Relaxed surfaces of KRbHf4Sb4ON (P4/mmm)

Miller indices refer to the conventional cell with roughly a = 6.2 Å, c = 16.5 Å. A slab's termination, or an adsorbate's site, needn't be the most stable one. Unless it was free, the lattice is the bulk crystal's, which may come from another functional.

A (001) slab (16 Hf, 4 K, 4 N, 4 O, 4 Rb and 16 Sb atoms), relaxed in r2SCAN:
48
Lattice="6.1845 0 0 0 6.1845 0 0 0 48.9676" pbc="T T F"
Rb 3.092 3.092 8.294
Sb 3.092 0 10.064
Sb 0 3.092 10.064
O 0 0 12.138
Hf 1.568 1.568 12.107
Hf 4.617 1.568 12.107
N 3.092 3.092 12.11
Hf 1.568 4.617 12.107
Hf 4.617 4.617 12.107
Sb 3.092 0 14.125
Sb 0 3.092 14.125
K 0 0 16.169
K 3.092 3.092 16.172
Sb 3.092 0 18.21
Sb 0 3.092 18.21
O 0 0 20.231
Hf 1.571 1.571 20.239
Hf 4.613 1.571 20.239
N 3.092 3.092 20.233
Hf 1.571 4.613 20.239
Hf 4.613 4.613 20.239
Sb 3.092 0 22.269
Sb 0 3.092 22.269
Rb 0 0 24.484
Rb 3.092 3.092 24.484
Sb 3.092 0 26.698
Sb 0 3.092 26.698
O 0 0 28.736
Hf 1.571 1.571 28.729
Hf 4.613 1.571 28.729
N 3.092 3.092 28.734
Hf 1.571 4.613 28.729
Hf 4.613 4.613 28.729
Sb 3.092 0 30.758
Sb 0 3.092 30.758
K 0 0 32.799
K 3.092 3.092 32.795
Sb 3.092 0 34.843
Sb 0 3.092 34.843
O 0 0 36.829
Hf 1.568 1.568 36.861
Hf 4.617 1.568 36.861
N 3.092 3.092 36.858
Hf 1.568 4.617 36.861
Hf 4.617 4.617 36.861
Sb 3.092 0 38.903
Sb 0 3.092 38.903
Rb 3.092 3.092 40.673

A (001) slab with Rb2 beyond the crystal's formula (16 Hf, 4 K, 4 N, 4 O, 6 Rb and 16 Sb atoms), relaxed in r2SCAN:
50
Lattice="6.1845 0 0 0 12.369 0 0 0 32.4338" pbc="T T F"
Rb 3.092 3.239 8.432
Rb 3.092 9.13 8.432
Rb 0 0 8.48
Sb 3.092 0 10.114
Sb 0 3.136 10.14
Sb 0 9.233 10.14
Sb 3.092 6.185 10.182
O 0 0 12.172
Hf 1.569 1.579 12.197
Hf 4.615 1.579 12.197
N 3.092 3.094 12.189
Hf 1.571 4.621 12.21
Hf 4.614 4.621 12.21
O 0 6.185 12.236
Hf 1.571 7.748 12.21
Hf 4.614 7.748 12.21
N 3.092 9.275 12.189
Hf 1.569 10.79 12.197
Hf 4.615 10.79 12.197
Sb 3.092 0 14.185
Sb 0 3.078 14.207
Sb 3.092 6.185 14.227
Sb 0 9.291 14.207
K 0 0 16.221
K 3.092 3.092 16.217
K 0 6.185 16.213
K 3.092 9.277 16.217
Sb 3.092 0 18.207
Sb 0 3.107 18.227
Sb 3.092 6.185 18.249
Sb 0 9.262 18.227
O 0 0 20.198
Hf 1.571 1.564 20.224
Hf 4.614 1.564 20.224
N 3.092 3.091 20.245
Hf 1.569 4.606 20.237
Hf 4.615 4.606 20.237
Hf 1.569 7.763 20.237
Hf 4.615 7.763 20.237
N 3.092 9.279 20.245
Hf 1.571 10.806 20.224
Hf 4.614 10.806 20.224
O 0 6.185 20.262
Sb 3.092 0 22.252
Sb 0 3.049 22.294
Sb 3.092 6.185 22.319
Sb 0 9.32 22.294
Rb 3.092 2.946 24.002
Rb 0 6.185 23.954
Rb 3.092 9.423 24.002

A (001) slab with Rb2 beyond the crystal's formula (8 Hf, 2 K, 2 N, 2 O, 4 Rb and 8 Sb atoms), relaxed in r2SCAN:
26
Lattice="6.1845 0 0 0 6.1845 0 0 0 32.4338" pbc="T T F"
Rb 0 0 8.462
Rb 3.092 3.092 8.491
Sb 3.092 0 10.166
Sb 0 3.092 10.166
O 0 0 12.201
Hf 1.572 1.572 12.236
Hf 4.613 1.572 12.236
N 3.092 3.092 12.203
Hf 1.572 4.613 12.236
Hf 4.613 4.613 12.236
Sb 3.092 0 14.231
Sb 0 3.092 14.231
K 0 0 16.217
K 3.092 3.092 16.217
Sb 3.092 0 18.202
Sb 0 3.092 18.202
O 0 0 20.233
Hf 1.572 1.572 20.197
Hf 4.613 1.572 20.197
N 3.092 3.092 20.231
Hf 1.572 4.613 20.197
Hf 4.613 4.613 20.197
Sb 3.092 0 22.268
Sb 0 3.092 22.268
Rb 3.092 3.092 23.943
Rb 0 0 23.972
